Relaxed structures: Pm-3m LaPb3(100) on Fm-3m Li3Sb(110)

6 cells of LaPb3(100) on 5 of Li3Sb(110), with [012] along [1-11]; the film is strained by +4.8% and −1.2% in the plane and −2.5% along its normal. The learned potential PET-MAD placed the film on the substrate, for up to three pairs of terminations. DFT then relaxed up to 6 Å on each side of the interface, with the rest of the substrate held and the rest of the film rigid, and the same atoms of each slab alone.

The interface (18 La, 150 Li, 54 Pb and 50 Sb atoms), relaxed in r2SCAN+rVV10:
272
Lattice="-9.2287 6.5257 0 -4.6144 -13.0514 0 0 0 50.4" pbc="T T F"
Li -4.608 -11.644 7.366
Li -9.222 -7.932 7.373
Li -4.608 -7.932 7.373
Sb -11.531 -6.521 7.426
Sb -6.916 -6.521 7.426
Li -9.223 -5.118 7.366
Li -4.608 -5.118 7.366
Li -9.222 -1.406 7.373
Li -4.608 -1.406 7.373
Sb -11.531 0.004 7.426
Sb -6.916 0.004 7.426
Sb -2.302 0.004 7.426
Li -9.223 1.408 7.366
Li -4.608 1.408 7.366
Li -9.222 5.12 7.373
Li -6.914 -9.791 7.696
Li -11.529 -3.265 7.696
Li -6.914 -3.265 7.696
Li -2.3 -3.265 7.696
Li -6.914 3.261 7.696
Sb -9.228 -9.786 9.6
Sb -4.613 -9.786 9.6
Sb -9.228 -3.261 9.6
Sb -4.613 -3.261 9.6
Sb -9.228 3.265 9.6
Li -11.535 -8.096 9.725
Li -6.921 -8.096 9.725
Li -9.232 -6.526 9.708
Li -4.617 -6.526 9.708
Li -11.535 -4.953 9.727
Li -6.92 -4.953 9.727
Li -2.306 -4.953 9.727
Li -11.535 -1.57 9.725
Li -6.921 -1.57 9.725
Li -2.307 -1.57 9.725
Li -9.232 0 9.708
Li -4.617 0 9.708
Li -0.003 0 9.708
Li -6.92 1.572 9.727
Li -2.306 1.572 9.727
Li -4.614 -11.42 11.992
Li -6.922 -9.788 11.992
Li -9.229 -8.157 11.992
Li -4.614 -8.157 11.992
Sb -11.536 -6.526 11.992
Sb -6.922 -6.526 11.992
Sb -2.307 -6.526 11.992
Li -9.229 -4.894 11.992
Li -4.614 -4.894 11.992
Li -11.536 -3.263 11.992
Li -6.922 -3.263 11.992
Li -2.307 -3.263 11.992
Li -9.229 -1.631 11.992
Li -4.614 -1.631 11.992
Sb -6.922 0 11.992
Sb -2.307 0 11.992
Li -9.229 1.631 11.992
Li -4.614 1.631 11.992
Li -6.922 3.263 11.992
Li -9.229 4.894 11.992
Sb -4.614 -9.789 14.299
Li -6.922 -8.157 14.299
Li -9.229 -6.526 14.299
Li -4.614 -6.526 14.299
Li -11.536 -4.894 14.299
Li -6.922 -4.894 14.299
Li -2.307 -4.894 14.299
Sb -9.229 -3.263 14.299
Sb -4.614 -3.263 14.299
Li -11.536 -1.631 14.299
Li -6.922 -1.631 14.299
Li -2.307 -1.631 14.299
Li -9.229 0 14.299
Li -4.614 0 14.299
Li 0 0 14.299
Li -6.921 1.631 14.299
Li -2.307 1.631 14.299
Sb -9.229 3.263 14.299
Sb -4.614 3.263 14.299
Li -6.922 4.894 14.299
Li -4.614 -11.42 16.606
Li -6.922 -9.788 16.606
Li -9.229 -8.157 16.606
Li -4.614 -8.157 16.606
Sb -11.536 -6.526 16.606
Sb -6.922 -6.526 16.606
Sb -2.307 -6.526 16.606
Li -9.229 -4.894 16.606
Li -4.614 -4.894 16.606
Li -11.536 -3.263 16.606
Li -6.922 -3.263 16.606
Li -2.307 -3.263 16.606
Li -9.229 -1.631 16.606
Li -4.614 -1.631 16.606
Sb -6.922 0 16.606
Sb -2.307 0 16.606
Li -9.229 1.631 16.606
Li -4.614 1.631 16.606
Li -6.922 3.263 16.606
Li -9.229 4.894 16.606
Sb -4.614 -9.789 18.913
Li -6.922 -8.157 18.913
Li -9.229 -6.526 18.913
Li -4.614 -6.526 18.913
Li -11.536 -4.894 18.913
Li -6.922 -4.894 18.913
Li -2.307 -4.894 18.913
Sb -9.229 -3.263 18.913
Sb -4.614 -3.263 18.913
Li -11.536 -1.631 18.913
Li -6.922 -1.631 18.913
Li -2.307 -1.631 18.913
Li -9.229 0 18.913
Li -4.614 0 18.913
Li 0 0 18.913
Li -6.921 1.631 18.913
Li -2.307 1.631 18.913
Sb -9.229 3.263 18.913
Sb -4.614 3.263 18.913
Li -6.922 4.894 18.913
Li -4.614 -11.42 21.221
Li -6.922 -9.788 21.221
Li -9.229 -8.157 21.221
Li -4.614 -8.157 21.221
Sb -11.536 -6.526 21.221
Sb -6.922 -6.526 21.221
Sb -2.307 -6.526 21.221
Li -9.229 -4.894 21.221
Li -4.614 -4.894 21.221
Li -11.536 -3.263 21.221
Li -6.922 -3.263 21.221
Li -2.307 -3.263 21.221
Li -9.229 -1.631 21.221
Li -4.614 -1.631 21.221
Sb -6.922 0 21.221
Sb -2.307 0 21.221
Li -9.229 1.631 21.221
Li -4.614 1.631 21.221
Li -6.922 3.263 21.221
Li -9.229 4.894 21.221
Sb -4.614 -9.789 23.528
Li -6.922 -8.157 23.528
Li -9.229 -6.526 23.528
Li -4.614 -6.526 23.528
Li -11.536 -4.894 23.528
Li -6.922 -4.894 23.528
Li -2.307 -4.894 23.528
Sb -9.229 -3.263 23.528
Sb -4.614 -3.263 23.528
Li -11.536 -1.631 23.528
Li -6.922 -1.631 23.528
Li -2.307 -1.631 23.528
Li -9.229 0 23.528
Li -4.614 0 23.528
Li 0 0 23.528
Li -6.921 1.631 23.528
Li -2.307 1.631 23.528
Sb -9.229 3.263 23.528
Sb -4.614 3.263 23.528
Li -6.922 4.894 23.528
Li -4.626 -4.945 25.74
Li -11.484 -3.352 25.664
Li -7.029 3.371 25.706
Li -4.633 -8.133 25.825
Sb -2.316 -6.507 25.8
Li -9.205 -4.842 25.772
Li -4.589 -1.597 25.753
Sb -6.912 -0.038 25.84
Li -4.616 1.61 25.814
Li -9.263 4.892 25.76
Li -4.609 -11.357 25.857
Li -6.926 -9.797 25.92
Li -9.235 -8.241 25.851
Sb -11.527 -6.524 25.897
Sb -6.975 -6.527 25.904
Li -6.824 -3.273 25.873
Li -2.362 -3.252 25.863
Li -9.216 -1.622 25.887
Sb -2.267 0.009 25.886
Li -9.235 1.6 25.898
Li -11.539 -1.751 27.778
Li -6.939 1.758 27.83
Li -9.275 -6.44 27.866
Sb -4.592 -3.29 27.86
Li -9.142 6.452 27.944
Li -4.563 -6.435 28.095
Li -4.629 -0.055 28.077
Sb -9.136 3.362 28.119
Li -7.017 -8.093 28.237
Li -11.617 -4.759 28.195
Li -2.267 -4.817 28.183
Sb -9.319 -3.31 28.199
Li -6.873 -1.759 28.242
Li -2.195 1.542 28.198
Li -6.792 4.773 28.241
Sb -4.656 -9.595 28.255
Li -2.322 -1.767 28.323
Sb -4.539 3.032 28.257
Li -6.885 -4.774 28.367
Li -9.192 -0.133 28.643
Pb -5.893 -6.569 30.772
Pb -3.26 -0.134 30.766
Pb -10.246 -8.549 30.93
Pb -12.779 -4.744 30.863
Pb -10.328 1.809 30.857
La -6.862 -9.887 31.048
La -4.503 -3.384 31.028
Pb -7.932 -2.072 30.988
La -11.761 -1.451 31.018
La -9.239 -5.276 31.099
La -6.619 1.189 31.088
La -9.203 5.064 31.095
Pb -5.774 -12.151 33.295
Pb -7.984 -7.638 33.283
Pb -3.407 -5.606 33.316
Pb -6.827 -4.432 33.311
Pb -5.635 -1.147 33.333
Pb -9.178 -0.115 33.302
Pb -4.601 -8.842 33.369
Pb -11.512 -6.615 33.392
Pb -10.4 -3.321 33.415
Pb -2.277 -2.327 33.35
Pb -4.516 2.113 33.374
Pb -7.96 3.124 33.421
La -6.864 -9.896 35.763
Pb -10.325 -8.808 35.763
Pb -5.711 -6.633 35.763
La -9.171 -5.545 35.763
Pb -12.632 -4.458 35.763
La -4.557 -3.37 35.763
Pb -8.018 -2.283 35.763
La -11.479 -1.195 35.763
Pb -3.404 -0.107 35.763
La -6.864 0.98 35.763
Pb -10.325 2.068 35.763
La -9.171 5.331 35.763
Pb -5.711 -12.071 38.162
Pb -4.557 -8.808 38.162
Pb -8.018 -7.721 38.162
Pb -11.479 -6.633 38.162
Pb -3.404 -5.545 38.162
Pb -6.864 -4.458 38.162
Pb -10.325 -3.37 38.162
Pb -2.25 -2.283 38.162
Pb -5.711 -1.195 38.162
Pb -9.171 -0.107 38.162
Pb -4.557 2.068 38.162
Pb -8.018 3.156 38.162
La -6.868 -9.899 40.454
La -9.176 -5.549 40.454
La -4.561 -3.373 40.454
La -11.483 -1.198 40.454
La -6.868 0.977 40.454
La -9.176 5.327 40.454
Pb -10.323 -8.813 40.919
Pb -5.708 -6.638 40.919
Pb -12.63 -4.463 40.919
Pb -8.016 -2.287 40.919
Pb -3.401 -0.112 40.919
Pb -10.323 2.063 40.919
Pb -5.705 -12.07 43.115
Pb -8.012 -7.719 43.115
Pb -3.398 -5.544 43.115
Pb -10.319 -3.369 43.115
Pb -5.705 -1.193 43.115
Pb -8.012 3.157 43.115
Pb -4.558 -8.82 43.162
Pb -11.48 -6.644 43.162
Pb -6.865 -4.469 43.162
Pb -2.251 -2.294 43.162
Pb -9.173 -0.119 43.162
Pb -4.558 2.057 43.162

The strained slab of Pm-3m LaPb3(100) alone (18 La and 54 Pb atoms), relaxed in r2SCAN+rVV10:
72
Lattice="-9.2287 6.5257 0 -4.6144 -13.0514 0 0 0 25.6" pbc="T T F"
Pb -10.318 -8.806 6.638
Pb -5.703 -6.631 6.638
Pb -12.625 -4.455 6.638
Pb -8.01 -2.28 6.638
Pb -3.396 -0.105 6.638
Pb -10.318 2.07 6.638
La -6.858 -9.894 6.904
La -9.165 -5.543 6.904
La -4.551 -3.368 6.904
La -11.473 -1.193 6.904
La -6.858 0.983 6.904
La -9.165 5.333 6.904
Pb -5.699 -12.066 9.104
Pb -4.548 -8.804 9.077
Pb -8.006 -7.716 9.104
Pb -11.47 -6.629 9.077
Pb -3.392 -5.54 9.104
Pb -6.855 -4.453 9.077
Pb -10.313 -3.365 9.104
Pb -2.241 -2.278 9.077
Pb -5.699 -1.19 9.104
Pb -9.163 -0.103 9.077
Pb -4.548 2.072 9.077
Pb -8.006 3.161 9.104
La -6.855 -9.892 11.51
Pb -10.315 -8.804 11.51
Pb -5.701 -6.629 11.51
La -9.162 -5.541 11.51
Pb -12.622 -4.454 11.51
La -4.547 -3.366 11.51
Pb -8.008 -2.278 11.51
La -11.469 -1.191 11.51
Pb -3.394 -0.103 11.51
La -6.854 0.984 11.51
Pb -10.315 2.072 11.51
La -9.162 5.335 11.51
Pb -5.701 -12.067 13.909
Pb -4.547 -8.804 13.909
Pb -8.008 -7.716 13.909
Pb -11.469 -6.629 13.909
Pb -3.394 -5.541 13.909
Pb -6.854 -4.454 13.909
Pb -10.315 -3.366 13.909
Pb -2.24 -2.279 13.909
Pb -5.701 -1.191 13.909
Pb -9.162 -0.103 13.909
Pb -4.547 2.072 13.909
Pb -8.008 3.16 13.909
La -6.859 -9.895 16.201
La -9.166 -5.545 16.201
La -4.551 -3.369 16.201
La -11.473 -1.194 16.201
La -6.859 0.981 16.201
La -9.166 5.332 16.201
Pb -10.313 -8.809 16.666
Pb -5.699 -6.634 16.666
Pb -12.62 -4.458 16.666
Pb -8.006 -2.283 16.666
Pb -3.391 -0.108 16.666
Pb -10.313 2.067 16.666
Pb -5.695 -12.066 18.862
Pb -4.549 -8.815 18.908
Pb -8.002 -7.715 18.862
Pb -11.47 -6.64 18.908
Pb -3.388 -5.54 18.862
Pb -6.856 -4.465 18.908
Pb -10.31 -3.365 18.862
Pb -2.241 -2.29 18.908
Pb -5.695 -1.189 18.862
Pb -9.163 -0.115 18.908
Pb -4.549 2.061 18.908
Pb -8.002 3.161 18.862

The interface (18 La, 150 Li, 54 Pb and 50 Sb atoms), relaxed in r2SCAN+rVV10:
272
Lattice="-9.2287 6.5257 0 -4.6144 -13.0514 0 0 0 50.4" pbc="T T F"
Li -4.608 -11.644 7.487
Li -9.222 -7.932 7.494
Li -4.608 -7.932 7.494
Sb -11.531 -6.521 7.547
Sb -6.916 -6.521 7.547
Li -9.223 -5.118 7.487
Li -4.608 -5.118 7.487
Li -9.222 -1.406 7.494
Li -4.608 -1.406 7.494
Sb -11.531 0.004 7.547
Sb -6.916 0.004 7.547
Sb -2.302 0.004 7.547
Li -9.223 1.408 7.487
Li -4.608 1.408 7.487
Li -9.222 5.12 7.494
Li -6.914 -9.791 7.816
Li -11.529 -3.265 7.816
Li -6.914 -3.265 7.816
Li -2.3 -3.265 7.816
Li -6.914 3.261 7.816
Sb -9.228 -9.786 9.72
Sb -4.613 -9.786 9.72
Sb -9.228 -3.261 9.72
Sb -4.613 -3.261 9.72
Sb -9.228 3.265 9.72
Li -11.535 -8.096 9.846
Li -6.921 -8.096 9.846
Li -9.232 -6.526 9.829
Li -4.617 -6.526 9.829
Li -11.535 -4.953 9.847
Li -6.92 -4.953 9.847
Li -2.306 -4.953 9.847
Li -11.535 -1.57 9.846
Li -6.921 -1.57 9.846
Li -2.307 -1.57 9.846
Li -9.232 0 9.829
Li -4.617 0 9.829
Li -0.003 0 9.829
Li -6.92 1.572 9.847
Li -2.306 1.572 9.847
Li -4.614 -11.42 12.112
Li -6.922 -9.788 12.112
Li -9.229 -8.157 12.112
Li -4.614 -8.157 12.112
Sb -11.536 -6.526 12.112
Sb -6.922 -6.526 12.112
Sb -2.307 -6.526 12.112
Li -9.229 -4.894 12.112
Li -4.614 -4.894 12.112
Li -11.536 -3.263 12.112
Li -6.922 -3.263 12.112
Li -2.307 -3.263 12.112
Li -9.229 -1.631 12.112
Li -4.614 -1.631 12.112
Sb -6.922 0 12.112
Sb -2.307 0 12.112
Li -9.229 1.631 12.112
Li -4.614 1.631 12.112
Li -6.922 3.263 12.112
Li -9.229 4.894 12.112
Sb -4.614 -9.789 14.42
Li -6.922 -8.157 14.42
Li -9.229 -6.526 14.42
Li -4.614 -6.526 14.42
Li -11.536 -4.894 14.42
Li -6.922 -4.894 14.42
Li -2.307 -4.894 14.42
Sb -9.229 -3.263 14.42
Sb -4.614 -3.263 14.42
Li -11.536 -1.631 14.42
Li -6.922 -1.631 14.42
Li -2.307 -1.631 14.42
Li -9.229 0 14.42
Li -4.614 0 14.42
Li 0 0 14.42
Li -6.921 1.631 14.42
Li -2.307 1.631 14.42
Sb -9.229 3.263 14.42
Sb -4.614 3.263 14.42
Li -6.922 4.894 14.42
Li -4.614 -11.42 16.727
Li -6.922 -9.788 16.727
Li -9.229 -8.157 16.727
Li -4.614 -8.157 16.727
Sb -11.536 -6.526 16.727
Sb -6.922 -6.526 16.727
Sb -2.307 -6.526 16.727
Li -9.229 -4.894 16.727
Li -4.614 -4.894 16.727
Li -11.536 -3.263 16.727
Li -6.922 -3.263 16.727
Li -2.307 -3.263 16.727
Li -9.229 -1.631 16.727
Li -4.614 -1.631 16.727
Sb -6.922 0 16.727
Sb -2.307 0 16.727
Li -9.229 1.631 16.727
Li -4.614 1.631 16.727
Li -6.922 3.263 16.727
Li -9.229 4.894 16.727
Sb -4.614 -9.789 19.034
Li -6.922 -8.157 19.034
Li -9.229 -6.526 19.034
Li -4.614 -6.526 19.034
Li -11.536 -4.894 19.034
Li -6.922 -4.894 19.034
Li -2.307 -4.894 19.034
Sb -9.229 -3.263 19.034
Sb -4.614 -3.263 19.034
Li -11.536 -1.631 19.034
Li -6.922 -1.631 19.034
Li -2.307 -1.631 19.034
Li -9.229 0 19.034
Li -4.614 0 19.034
Li 0 0 19.034
Li -6.921 1.631 19.034
Li -2.307 1.631 19.034
Sb -9.229 3.263 19.034
Sb -4.614 3.263 19.034
Li -6.922 4.894 19.034
Li -4.614 -11.42 21.341
Li -6.922 -9.788 21.341
Li -9.229 -8.157 21.341
Li -4.614 -8.157 21.341
Sb -11.536 -6.526 21.341
Sb -6.922 -6.526 21.341
Sb -2.307 -6.526 21.341
Li -9.229 -4.894 21.341
Li -4.614 -4.894 21.341
Li -11.536 -3.263 21.341
Li -6.922 -3.263 21.341
Li -2.307 -3.263 21.341
Li -9.229 -1.631 21.341
Li -4.614 -1.631 21.341
Sb -6.922 0 21.341
Sb -2.307 0 21.341
Li -9.229 1.631 21.341
Li -4.614 1.631 21.341
Li -6.922 3.263 21.341
Li -9.229 4.894 21.341
Sb -4.614 -9.789 23.648
Li -6.922 -8.157 23.648
Li -9.229 -6.526 23.648
Li -4.614 -6.526 23.648
Li -11.536 -4.894 23.648
Li -6.922 -4.894 23.648
Li -2.307 -4.894 23.648
Sb -9.229 -3.263 23.648
Sb -4.614 -3.263 23.648
Li -11.536 -1.631 23.648
Li -6.922 -1.631 23.648
Li -2.307 -1.631 23.648
Li -9.229 0 23.648
Li -4.614 0 23.648
Li 0 0 23.648
Li -6.921 1.631 23.648
Li -2.307 1.631 23.648
Sb -9.229 3.263 23.648
Sb -4.614 3.263 23.648
Li -6.922 4.894 23.648
Li -4.618 -1.61 25.839
Li -9.237 1.631 25.847
Li -4.619 -11.477 25.871
Li -4.607 -8.108 25.874
Sb -11.595 -6.566 25.936
Sb -6.873 -6.51 25.935
Li -4.606 -4.914 25.869
Li -6.89 -3.261 25.894
Li -9.249 -1.638 25.941
Li -4.61 1.634 25.934
Li -6.958 3.288 25.915
Li -9.258 4.908 25.865
Li -6.922 -9.826 26.019
Li -9.216 -8.051 26.021
Li -9.26 -5.023 26.014
Li -2.329 -3.273 25.984
Sb -11.528 0.006 26.026
Sb -6.935 0.003 26.042
Sb -2.326 0.003 26.002
Li -11.539 -3.206 26.08
Sb -4.615 -9.796 28.013
Sb -4.648 -3.203 28.04
Li -9.3 0.215 28.047
Li -4.597 -6.465 28.14
Li -4.607 -0.202 28.068
Sb -9.225 3.234 28.067
Li -9.226 6.422 28.137
Sb -9.192 -9.75 28.214
Li -6.884 -8.173 28.241
Li -6.915 -4.778 28.157
Sb -9.279 -3.359 28.19
Li -6.895 4.795 28.226
Li -11.603 -4.913 28.267
Li -7.062 -1.755 28.32
Li -2.278 -1.706 28.341
Li -6.851 1.748 28.321
Li -2.375 -4.774 28.404
Li -6.902 -11.362 28.451
Li -11.537 -1.713 28.599
Li -9.198 -6.319 29.332
Pb -4.46 1.136 30.809
Pb -11.703 -7.241 30.934
Pb -3.362 -6.365 30.897
Pb -6.665 -5.481 30.944
Pb -5.586 -2.137 30.868
Pb -9.302 -0.793 30.863
Pb -1.282 0.072 30.869
Pb -8.124 2.478 30.922
Pb -4.612 -9.583 30.985
Pb -8.02 -8.6 30.992
Pb -10.419 -4.088 31.013
Pb -2.241 -3.121 30.972
Pb -8.028 -3.088 33.244
Pb -3.433 -0.96 33.301
Pb -10.323 1.276 33.293
Pb -5.72 3.456 33.289
La -6.893 -10.743 33.434
Pb -5.738 -7.431 33.414
La -9.22 -6.343 33.412
Pb -12.703 -5.275 33.393
La -11.489 -1.981 33.448
La -6.882 0.185 33.418
La -4.589 -4.226 33.48
La -9.177 4.564 33.481
Pb -4.582 -9.619 35.798
Pb -8.043 -8.531 35.798
Pb -11.504 -7.444 35.798
Pb -3.429 -6.356 35.798
Pb -6.89 -5.268 35.798
Pb -10.35 -4.181 35.798
Pb -2.275 -3.093 35.798
Pb -5.736 -2.006 35.798
Pb -9.197 -0.918 35.798
Pb -1.122 0.17 35.798
Pb -4.582 1.257 35.798
Pb -8.043 2.345 35.798
La -6.89 -10.707 38.197
Pb -5.736 -7.444 38.197
La -9.197 -6.356 38.197
Pb -12.658 -5.268 38.197
La -4.582 -4.181 38.197
Pb -8.043 -3.093 38.197
La -11.504 -2.006 38.197
Pb -3.429 -0.918 38.197
La -6.89 0.17 38.197
Pb -10.35 1.257 38.197
Pb -5.736 3.432 38.197
La -9.197 4.52 38.197
Pb -4.589 -9.613 40.604
Pb -8.037 -8.527 40.572
Pb -11.51 -7.438 40.604
Pb -3.422 -6.351 40.572
Pb -6.896 -5.263 40.604
Pb -10.344 -4.176 40.572
Pb -2.282 -3.088 40.604
Pb -5.73 -2.001 40.572
Pb -9.203 -0.912 40.604
Pb -1.115 0.174 40.572
Pb -4.589 1.263 40.604
Pb -8.037 2.35 40.572
La -6.901 -10.708 42.78
La -9.208 -6.358 42.78
La -4.593 -4.183 42.78
La -11.515 -2.007 42.78
La -6.901 0.168 42.78
La -9.208 4.518 42.78
Pb -5.747 -7.45 43.028
Pb -12.669 -5.275 43.028
Pb -8.054 -3.1 43.028
Pb -3.44 -0.924 43.028
Pb -10.361 1.251 43.028
Pb -5.747 3.426 43.028

The strained slab of Pm-3m LaPb3(100) alone (18 La and 54 Pb atoms), relaxed in r2SCAN+rVV10:
72
Lattice="-9.2287 6.5257 0 -4.6144 -13.0514 0 0 0 25.6" pbc="T T F"
Pb -4.589 -9.633 6.684
Pb -8.041 -8.532 6.73
Pb -11.511 -7.457 6.684
Pb -3.427 -6.357 6.73
Pb -6.896 -5.282 6.684
Pb -10.348 -4.181 6.73
Pb -2.282 -3.107 6.684
Pb -5.734 -2.006 6.73
Pb -9.203 -0.932 6.684
Pb -1.119 0.169 6.73
Pb -4.589 1.244 6.684
Pb -8.041 2.344 6.73
Pb -5.739 -7.451 8.927
Pb -12.661 -5.276 8.927
Pb -8.047 -3.1 8.927
Pb -3.432 -0.925 8.927
Pb -10.354 1.25 8.927
Pb -5.739 3.425 8.927
La -6.898 -10.711 9.388
La -9.206 -6.361 9.388
La -4.591 -4.185 9.388
La -11.513 -2.01 9.388
La -6.898 0.165 9.388
La -9.206 4.516 9.388
Pb -4.587 -9.62 11.685
Pb -8.047 -8.532 11.685
Pb -11.508 -7.444 11.685
Pb -3.433 -6.357 11.685
Pb -6.894 -5.269 11.685
Pb -10.354 -4.182 11.685
Pb -2.279 -3.094 11.685
Pb -5.74 -2.006 11.685
Pb -9.201 -0.919 11.685
Pb -1.126 0.169 11.685
Pb -4.587 1.256 11.685
Pb -8.047 2.344 11.685
La -6.894 -10.707 14.084
Pb -5.74 -7.444 14.084
La -9.201 -6.357 14.084
Pb -12.662 -5.269 14.084
La -4.587 -4.182 14.084
Pb -8.047 -3.094 14.084
La -11.508 -2.006 14.084
Pb -3.433 -0.919 14.084
La -6.894 0.169 14.084
Pb -10.354 1.256 14.084
Pb -5.74 3.432 14.084
La -9.201 4.519 14.084
Pb -4.593 -9.614 16.492
Pb -8.041 -8.527 16.46
Pb -11.515 -7.439 16.492
Pb -3.427 -6.352 16.46
Pb -6.9 -5.264 16.492
Pb -10.348 -4.177 16.46
Pb -2.286 -3.088 16.492
Pb -5.734 -2.002 16.46
Pb -9.207 -0.913 16.492
Pb -1.119 0.174 16.46
Pb -4.593 1.262 16.492
Pb -8.041 2.349 16.46
La -6.905 -10.709 18.668
La -9.212 -6.359 18.668
La -4.598 -4.183 18.668
La -11.519 -2.008 18.668
La -6.905 0.167 18.668
La -9.212 4.518 18.668
Pb -5.751 -7.451 18.916
Pb -12.673 -5.276 18.916
Pb -8.058 -3.1 18.916
Pb -3.444 -0.925 18.916
Pb -10.365 1.25 18.916
Pb -5.751 3.425 18.916
